Relaxed surfaces of Ba8BiW3Zn4O24 (Pm-3m)

Miller indices refer to the conventional cell with roughly a = 8.2 Å. A slab's termination, or an adsorbate's site, needn't be the most stable one. Unless it was free, the lattice is the bulk crystal's, which may come from another functional.

A (111) slab (24 Ba, 3 Bi, 72 O, 9 W and 12 Zn atoms), relaxed in r2SCAN with the first 44 atoms held:
120
Lattice="11.5556 0 0 5.7778 10.0075 0 0 0 29.9527" pbc="T T F"
Zn 0 0 12.618
Zn 5.778 0 12.618
Zn 2.889 5.004 12.618
Zn 8.667 5.004 12.618
O 5.778 1.627 13.768
Ba 2.879 1.662 13.793
Ba 8.677 1.662 13.793
O 4.298 4.19 13.768
O 7.258 4.19 13.768
Ba 5.778 6.684 13.793
Ba 11.556 6.672 13.81
O 11.556 1.756 13.859
O 10.195 4.121 13.865
O 12.916 4.121 13.865
O 8.667 6.768 13.865
O 14.445 6.768 13.865
O 7.299 9.129 13.859
O 10.028 9.125 13.865
O 13.084 9.125 13.865
O 15.813 9.129 13.859
Bi 5.778 3.336 14.976
W 11.556 3.336 14.976
W 8.667 8.34 14.976
W 14.445 8.34 14.976
Ba 0 0 16.143
O 10.195 2.55 16.087
O 12.916 2.55 16.087
O 11.556 4.916 16.093
O 10.035 7.55 16.093
O 13.076 7.55 16.093
O 7.306 7.554 16.087
O 15.805 7.554 16.087
O 8.667 9.911 16.087
O 14.445 9.911 16.087
O 4.298 2.481 16.185
O 7.258 2.481 16.185
O 5.778 5.045 16.185
Ba 8.677 5.01 16.16
Ba 14.434 5.01 16.16
Ba 11.556 9.996 16.16
Zn 2.889 1.668 17.335
Zn 8.667 1.668 17.335
Zn 5.778 6.672 17.335
Zn 11.556 6.672 17.335
Zn 11.561 3.358 8.529
Zn 8.689 8.333 8.529
O 11.805 5.149 8.624
O 10.362 7.649 8.624
Ba 5.92 0.05 9.064
O 2.822 0.097 9.074
O 1.495 2.395 9.074
O 10.041 2.503 9.11
Ba 8.489 4.901 9.135
Ba 3.003 5.102 9.064
O 7.189 7.444 9.11
O 8.742 0.151 9.226
O 4.223 2.438 9.164
O 4.502 7.495 9.226
O 13.166 7.601 9.177
Ba 17.258 9.964 9.238
O 7.334 2.48 9.255
O 5.815 5.111 9.255
Bi 11.607 6.701 10.075
W 2.934 1.694 10.196
W 8.641 1.658 10.243
W 5.756 6.654 10.243
O 10.075 5.817 11.157
O 4.23 0.855 11.321
O 2.855 3.236 11.321
O 1.503 0.868 11.366
O 7.333 0.892 11.404
O 10.101 0.926 11.414
Ba 5.781 3.337 11.405
O 8.746 3.293 11.402
O 13.023 5.752 11.388
O 4.439 5.904 11.404
O 7.225 5.928 11.402
O 5.853 8.285 11.414
Ba 14.454 8.345 11.415
O 11.492 8.403 11.388
Ba 11.567 3.302 11.593
Ba 8.643 8.367 11.593
Ba 5.813 3.356 18.363
Ba 14.432 8.332 18.362
O 10.044 0.793 18.545
O 1.509 0.871 18.478
O 10.056 5.806 18.545
O 5.709 8.302 18.545
O 4.476 0.838 18.641
Ba 11.569 3.335 18.552
O 8.641 3.408 18.567
O 2.964 3.458 18.641
O 7.272 5.779 18.567
O 13.109 5.838 18.607
Ba 8.672 8.351 18.552
O 11.611 8.434 18.607
O 7.197 0.793 18.674
O 4.285 5.836 18.674
W 8.721 5.035 19.714
Bi 0.019 0.011 19.771
W 14.414 4.992 19.762
W 11.531 9.987 19.762
O 10.02 4.231 20.722
O 8.674 6.562 20.722
Ba 8.805 1.766 20.808
O 11.583 1.757 20.801
O 13.079 4.254 20.751
Ba 11.466 6.62 20.84
Ba 5.932 6.742 20.808
O 7.313 9.153 20.801
O 10.224 9.2 20.751
Ba 2.775 1.602 20.87
O 7.311 4.221 20.863
O 14.403 6.567 20.926
O 12.889 9.19 20.926
O 5.794 1.541 20.953
O 4.232 4.247 20.953
O 15.994 9.234 21.227
Zn 5.771 3.332 21.374
Zn 14.434 8.333 21.444

A (111) slab (24 Ba, 3 Bi, 72 O, 9 W and 12 Zn atoms), relaxed in r2SCAN with the first 40 atoms held:
120
Lattice="11.5556 0 0 5.7778 10.0075 0 0 0 28.8024" pbc="T T F"
O 5.778 1.627 12.618
Ba 2.879 1.662 12.642
Ba 8.677 1.662 12.642
O 4.298 4.19 12.618
O 7.258 4.19 12.618
Ba 5.778 6.684 12.642
O 11.556 1.756 12.709
O 10.195 4.121 12.715
O 12.916 4.121 12.715
Ba 11.556 6.672 12.659
O 8.667 6.768 12.715
O 14.445 6.768 12.715
O 7.299 9.129 12.709
O 10.028 9.125 12.715
O 13.084 9.125 12.715
O 15.813 9.129 12.709
Bi 5.778 3.336 13.826
W 11.556 3.336 13.826
W 8.667 8.34 13.826
W 14.445 8.34 13.826
O 10.195 2.55 14.937
O 12.916 2.55 14.937
O 11.556 4.916 14.943
O 10.035 7.55 14.943
O 13.076 7.55 14.943
O 7.306 7.554 14.937
O 15.805 7.554 14.937
O 8.667 9.911 14.937
O 14.445 9.911 14.937
Ba 0 0 14.993
O 4.298 2.481 15.034
O 7.258 2.481 15.034
O 5.778 5.045 15.034
Ba 8.677 5.01 15.01
Ba 14.434 5.01 15.01
Ba 11.556 9.996 15.01
Zn 2.889 1.668 16.185
Zn 8.667 1.668 16.185
Zn 5.778 6.672 16.185
Zn 11.556 6.672 16.185
Ba 0 0 7.933
Ba 8.723 5.036 7.873
O 11.556 4.951 7.911
Ba 14.388 5.036 7.873
O 10.066 7.532 7.911
O 13.046 7.532 7.911
Ba 11.556 9.943 7.873
O 4.257 2.458 8.034
O 7.298 2.458 8.034
O 5.778 5.091 8.034
O 2.868 0.084 8.063
O 8.688 0.084 8.063
O 1.507 2.442 8.063
O 10.049 2.442 8.063
O 4.417 7.482 8.063
O 7.139 7.482 8.063
W 2.906 1.678 8.935
W 8.65 1.678 8.935
W 5.778 6.652 8.935
Bi 11.556 6.672 9.012
Ba 5.778 3.336 10.183
Ba 11.556 3.307 10.191
Ba 8.642 8.354 10.191
Ba 14.47 8.354 10.191
O 1.501 0.866 10.291
O 4.244 0.878 10.268
O 7.312 0.878 10.268
O 10.055 0.866 10.291
O 2.883 3.236 10.268
O 8.673 3.236 10.268
O 10.074 5.816 10.299
O 13.037 5.816 10.299
O 4.417 5.893 10.268
O 7.139 5.893 10.268
O 5.778 8.275 10.291
O 11.556 8.382 10.299
Zn 0 0 11.335
Zn 5.778 0.048 11.355
Zn 2.93 4.98 11.355
Zn 8.626 4.98 11.355
Ba 5.778 3.336 17.138
Ba 11.556 3.277 17.156
Ba 8.616 8.369 17.156
Ba 14.495 8.369 17.156
O 1.565 0.904 17.528
O 9.99 0.904 17.528
O 5.778 8.2 17.528
O 4.426 0.793 17.628
O 7.13 0.793 17.628
O 2.9 3.436 17.628
O 8.656 3.436 17.628
O 4.252 5.778 17.628
O 7.304 5.778 17.628
O 10.04 5.797 17.571
O 13.071 5.797 17.571
O 11.556 8.422 17.571
W 8.674 5.008 18.639
W 14.437 5.008 18.639
W 11.556 9.999 18.639
Bi 0 0 18.756
Ba 11.556 6.672 19.652
Ba 2.853 1.647 19.754
Ba 8.703 1.647 19.754
O 10.025 4.277 19.84
O 13.086 4.277 19.84
O 8.716 6.543 19.84
O 14.395 6.543 19.84
Ba 5.778 6.714 19.754
O 10.247 9.195 19.84
O 12.864 9.195 19.84
O 5.778 1.53 19.88
O 4.214 4.239 19.88
O 7.341 4.239 19.88
O 11.556 1.628 20.181
Zn 5.778 3.336 20.228
O 7.187 9.194 20.181
O 15.924 9.194 20.181
Zn 11.556 3.414 20.383
Zn 8.734 8.3 20.383
Zn 14.377 8.3 20.383

A (110) slab (16 Ba, 2 Bi, 48 O, 6 W and 8 Zn atoms), relaxed in r2SCAN with the first 32 atoms held:
80
Lattice="8.1711 0 0 0 11.5556 0 0 0 27.3149" pbc="T T F"
Bi 0 0 12.157
O 2.093 0 12.157
Zn 4.086 0 12.157
O 6.078 0 12.157
Ba 2.05 2.899 12.157
Ba 6.121 2.899 12.157
W 0 5.778 12.157
O 1.935 5.778 12.157
Zn 4.086 5.778 12.157
O 6.236 5.778 12.157
Ba 2.05 8.656 12.157
Ba 6.121 8.656 12.157
O 0 4.417 13.518
O 0 7.139 13.518
O 0 1.48 13.637
O 0 10.076 13.637
O 4.086 1.528 13.685
O 4.086 4.257 13.678
O 4.086 7.299 13.678
O 4.086 10.028 13.685
Zn 0 2.889 15.046
O 2.161 2.889 15.046
W 4.086 2.889 15.046
O 6.01 2.889 15.046
Ba 2.05 5.778 15.036
Ba 6.121 5.778 15.036
Zn 0 8.667 15.046
O 2.161 8.667 15.046
W 4.086 8.667 15.046
O 6.01 8.667 15.046
Ba 2.05 0 15.056
Ba 6.121 0 15.056
O 4.086 1.492 8.024
O 4.086 4.325 8.035
O 4.086 7.231 8.035
O 4.086 10.064 8.024
W 4.086 2.899 9.119
W 4.086 8.657 9.119
Ba 2.197 0 9.318
Ba 5.974 0 9.318
O 2.08 2.938 9.273
O 6.092 2.938 9.273
Ba 2.218 5.778 9.311
Ba 5.953 5.778 9.311
O 2.08 8.618 9.273
O 6.092 8.618 9.273
Zn 0 2.946 9.55
Zn 0 8.61 9.55
O 0 1.364 10.57
O 0 10.192 10.57
O 4.086 1.568 10.684
O 4.086 4.279 10.706
O 0 4.469 10.729
O 0 7.087 10.729
O 4.086 7.276 10.706
O 4.086 9.988 10.684
O 4.086 4.215 16.431
O 4.086 7.34 16.431
O 0 1.37 16.528
O 4.086 1.561 16.468
O 0 4.347 16.465
O 0 7.209 16.465
O 4.086 9.995 16.468
O 0 10.186 16.528
Zn 4.086 0 17.607
Zn 4.086 5.778 17.666
O 2.024 0 17.912
O 6.147 0 17.912
Ba 1.902 2.883 17.936
Ba 6.269 2.883 17.936
Ba 1.902 8.672 17.936
Ba 6.269 8.672 17.936
O 2.213 5.778 17.972
O 5.958 5.778 17.972
W 0 0 18.069
Bi 0 5.778 18.114
O 0 1.392 19.185
O 0 10.164 19.185
O 0 4.131 19.252
O 0 7.425 19.252

A (211) slab (32 Ba, 4 Bi, 96 O, 12 W and 16 Zn atoms), relaxed in r2SCAN with the first 66 atoms held:
160
Lattice="11.5556 0 0 0 14.1527 0 0 0 29.929" pbc="T T F"
O 4.25 10.546 12.118
O 7.306 10.546 12.118
O 1.521 10.552 12.114
O 10.035 10.552 12.114
O 5.778 5.835 12.816
Zn 2.889 2.359 12.904
Zn 8.667 2.359 12.904
O 0 5.926 12.945
Ba 2.899 5.901 12.91
Ba 8.656 5.901 12.91
W 2.889 9.435 12.904
W 8.667 9.435 12.904
O 5.778 12.944 12.863
Ba 2.879 12.969 12.898
Ba 8.677 12.969 12.898
O 0 13.036 12.992
O 4.298 1.208 13.717
O 7.258 1.208 13.717
O 1.528 8.324 13.689
O 4.257 8.318 13.694
O 7.299 8.318 13.694
O 10.028 8.324 13.689
O 1.361 1.111 13.786
O 10.195 1.111 13.786
O 2.889 10.546 14.475
O 8.667 10.546 14.475
W 0 0 14.572
Bi 5.778 0 14.572
Ba 0 3.534 14.584
Ba 5.778 3.551 14.572
Zn 0 7.076 14.572
Zn 5.778 7.076 14.572
Ba 0 10.619 14.56
Ba 5.778 10.602 14.572
O 2.889 3.606 14.668
O 8.667 3.606 14.668
O 4.257 5.835 15.45
O 7.299 5.835 15.45
O 4.298 12.944 15.426
O 7.258 12.944 15.426
O 1.361 13.042 15.357
O 10.195 13.042 15.357
O 1.528 5.829 15.454
O 10.028 5.829 15.454
O 0 1.117 16.151
Ba 2.879 1.184 16.246
Ba 8.677 1.184 16.246
W 2.889 4.718 16.24
W 8.667 4.718 16.24
O 0 8.227 16.198
Ba 2.899 8.252 16.234
Ba 8.656 8.252 16.234
Zn 2.889 11.794 16.24
Zn 8.667 11.794 16.24
O 5.778 1.208 16.281
O 5.778 8.318 16.328
O 1.521 3.6 17.029
O 4.25 3.606 17.025
O 7.306 3.606 17.025
O 10.035 3.6 17.029
O 4.417 10.546 17.122
O 7.139 10.546 17.122
O 1.48 10.644 17.053
O 10.076 10.644 17.053
O 2.889 5.829 17.811
O 8.667 5.829 17.811
Bi 5.778 8.753 7.639
Ba 5.778 13.089 7.993
O 2.816 12.826 8.079
O 8.74 12.826 8.079
Ba 0 13.017 8.104
O 5.778 10.572 8.547
O 1.524 0.97 8.787
O 4.25 0.979 8.8
O 7.306 0.979 8.8
O 10.032 0.97 8.787
O 4.114 8.234 8.775
O 7.442 8.234 8.775
W 2.886 14.112 9.444
W 8.67 14.112 9.444
O 0 10.694 9.527
Ba 2.845 3.388 9.599
Ba 8.711 3.388 9.599
O 0 3.517 9.572
Ba 2.896 10.646 9.62
Ba 8.66 10.646 9.62
O 5.778 3.576 9.703
Zn 3.081 7.017 9.805
Zn 8.474 7.017 9.805
O 1.513 6.058 10.29
O 10.043 6.058 10.29
O 4.3 12.849 10.298
O 7.255 12.849 10.298
O 1.505 12.983 10.45
O 10.051 12.983 10.45
O 4.391 5.78 10.514
O 7.164 5.78 10.514
O 2.9 1.013 11.131
O 8.656 1.013 11.131
Bi 0 4.801 11.127
Ba 5.778 1.149 11.188
Ba 0 1.191 11.188
W 5.778 4.63 11.175
Ba 0 8.317 11.243
Zn 0 11.793 11.196
Ba 5.778 8.167 11.302
O 2.875 8.349 11.32
O 8.681 8.349 11.32
Zn 5.778 11.872 11.265
O 1.521 3.56 12.022
O 4.414 3.562 12.036
O 7.141 3.562 12.036
O 10.035 3.56 12.022
Ba 0 13.011 17.742
Ba 5.778 12.995 17.73
Zn 0 2.352 17.805
Ba 0 5.95 17.827
Zn 5.778 2.416 17.864
Bi 0 9.419 17.928
W 5.778 9.369 17.882
O 2.798 12.961 18.155
O 8.758 12.961 18.155
Ba 5.778 5.837 18.431
O 1.584 8.287 18.684
O 9.972 8.287 18.684
O 4.392 8.362 18.667
O 7.164 8.362 18.667
O 4.235 0.978 18.76
O 7.321 0.978 18.76
O 1.46 1.093 18.868
O 10.096 1.093 18.868
Zn 2.876 7.124 19.4
Zn 8.679 7.124 19.4
Ba 2.917 10.628 19.447
Ba 8.638 10.628 19.447
O 5.778 10.555 19.512
O 5.778 3.278 19.606
O 0 3.677 19.612
W 2.87 0.059 19.668
W 8.686 0.059 19.668
Ba 3.099 3.582 19.656
Ba 8.457 3.582 19.656
O 0 10.557 19.699
O 3.833 5.914 20.342
O 7.722 5.914 20.342
O 4.229 13.051 20.522
O 7.326 13.051 20.522
Zn 5.778 12.038 20.614
O 1.516 13.139 20.638
O 10.04 13.139 20.638
Zn 0 12.079 20.701
O 0.763 6.308 20.762
O 10.793 6.308 20.762
Ba 5.778 1.247 21.095
O 2.973 1.25 21.079
O 8.582 1.25 21.079
W 0 4.541 21.195
Ba 0 1.18 21.252
O 1.396 3.839 22.014
O 10.16 3.839 22.014

A (221) slab (32 Ba, 4 Bi, 96 O, 12 W and 16 Zn atoms), relaxed in r2SCAN with the first 72 atoms held:
160
Lattice="11.5556 0 0 5.7778 17.3335 0 0 0 28.0901" pbc="T T F"
O 7.139 14.954 11.907
O 15.973 14.954 11.907
Zn 5.778 1.926 11.986
Zn 11.556 1.926 11.986
O 4.298 6.271 11.952
O 7.258 6.271 11.952
W 8.667 10.593 11.986
W 14.445 10.593 11.986
O 10.076 14.914 12.019
O 13.036 14.914 12.019
O 10.195 6.231 12.064
O 12.916 6.231 12.064
O 5.778 3.804 12.65
O 8.667 12.407 12.627
O 14.445 12.407 12.627
Ba 2.879 3.845 12.664
Ba 8.677 3.845 12.664
O 11.556 3.954 12.702
Ba 5.778 12.515 12.654
Ba 11.556 12.508 12.674
Bi 5.778 5.778 13.347
W 11.556 5.778 13.347
O 4.25 10.139 13.269
O 7.306 10.139 13.269
O 10.035 10.137 13.275
O 13.076 10.137 13.275
Zn 8.667 14.445 13.347
Zn 14.445 14.445 13.347
O 1.521 1.419 13.419
O 4.25 1.417 13.426
O 7.306 1.417 13.426
O 10.035 1.419 13.419
O 11.556 7.602 13.992
Ba 2.879 7.711 14.031
Ba 8.677 7.711 14.031
O 5.778 7.751 14.045
Ba 5.778 16.381 14.021
Ba 11.556 16.374 14.04
O 8.667 16.482 14.068
O 14.445 16.482 14.068
O 10.195 5.324 14.63
O 12.916 5.324 14.63
W 2.889 0.963 14.709
W 8.667 0.963 14.709
O 4.298 5.284 14.743
O 7.258 5.284 14.743
Zn 5.778 9.63 14.709
Zn 11.556 9.63 14.709
O 7.258 13.975 14.676
O 15.853 13.975 14.676
O 10.195 13.935 14.788
O 12.916 13.935 14.788
O 2.889 2.777 15.351
O 8.667 2.777 15.351
Ba 5.778 2.879 15.397
Ba 11.556 2.885 15.378
O 5.778 11.508 15.373
Ba 8.677 11.549 15.388
Ba 14.434 11.549 15.388
O 11.556 11.657 15.426
O 1.528 0.509 15.992
O 4.257 0.507 15.999
O 7.299 0.507 15.999
O 10.028 0.509 15.992
Zn 2.889 4.815 16.071
Zn 8.667 4.815 16.071
O 4.25 9.12 16.15
O 7.306 9.12 16.15
O 10.035 9.123 16.143
O 13.076 9.123 16.143
Bi 5.778 13.482 16.071
W 11.556 13.482 16.071
O 7.248 3.434 8.108
O 10.124 3.351 8.119
O 1.458 3.495 8.072
O 4.319 3.516 8.093
Zn 14.469 16.661 8.514
Ba 5.606 1.087 8.599
O 8.642 1.172 8.577
Ba 11.702 1.077 8.671
O 2.884 1.311 8.704
O 13.039 15.647 9.005
W 2.885 3.113 9.08
W 8.667 3.061 9.118
O 10.083 15.975 9.283
O 16.021 15.973 9.28
O 7.144 15.965 9.423
Ba 11.556 4.706 9.937
O 8.737 4.895 9.903
O 2.829 4.975 9.933
Ba 5.776 4.729 9.962
Ba 14.414 13.335 9.987
Ba 8.749 13.434 9.956
O 5.756 13.644 9.979
O 11.535 13.412 10.052
W 5.838 15.355 10.538
Bi 11.57 15.389 10.538
O 7.389 2.523 10.624
O 10.018 2.482 10.637
O 1.476 2.57 10.626
O 4.262 2.572 10.617
O 4.227 10.981 10.777
O 7.329 10.974 10.779
O 10.016 10.995 10.775
O 13.1 10.998 10.771
Zn 2.816 6.713 10.853
Zn 8.742 6.69 10.859
Ba 2.88 0.06 11.201
O 5.891 0.08 11.195
O 8.728 8.626 11.335
O 14.387 8.635 11.331
Ba 11.556 8.91 11.33
O 17.301 17.296 11.313
Ba 8.733 0.095 11.426
Ba 5.778 8.865 11.357
Ba 5.751 6.573 16.617
Ba 11.583 6.614 16.631
Ba 8.649 15.363 16.591
Ba 14.467 15.183 16.706
O 11.519 15.417 16.715
O 2.878 6.82 16.848
O 5.795 15.538 16.76
O 8.683 6.877 16.898
Zn 5.783 0.062 17.111
Zn 11.549 0.065 17.166
O 15.856 12.965 17.347
O 12.834 13.061 17.312
O 10.126 4.335 17.435
O 12.969 4.323 17.436
W 2.9 8.678 17.438
W 8.66 8.668 17.438
O 10.175 13.066 17.393
O 4.423 4.238 17.475
O 7.15 4.254 17.471
O 7.224 13.125 17.592
O 14.425 10.415 18.04
Ba 11.73 10.617 18.007
Ba 5.586 10.68 18.033
O 11.561 1.699 18.103
O 5.78 1.835 18.102
Ba 2.851 2.029 18.131
Ba 8.703 2.013 18.12
O 8.686 10.514 18.108
Zn 8.717 12.342 18.299
O 13.062 8.241 18.747
O 4.276 8.233 18.762
O 7.31 8.293 18.781
O 10.052 8.34 18.753
W 5.778 3.623 18.895
Bi 11.553 3.697 18.998
Ba 8.653 5.511 19.51
Ba 2.904 5.556 19.469
O 5.788 5.587 19.482
Zn 5.807 7.428 19.459
Zn 11.531 7.516 19.531
O 11.513 5.725 19.788
O 1.665 3.321 20.039
O 4.393 3.317 19.974
O 7.173 3.307 19.965
O 9.894 3.285 20.038
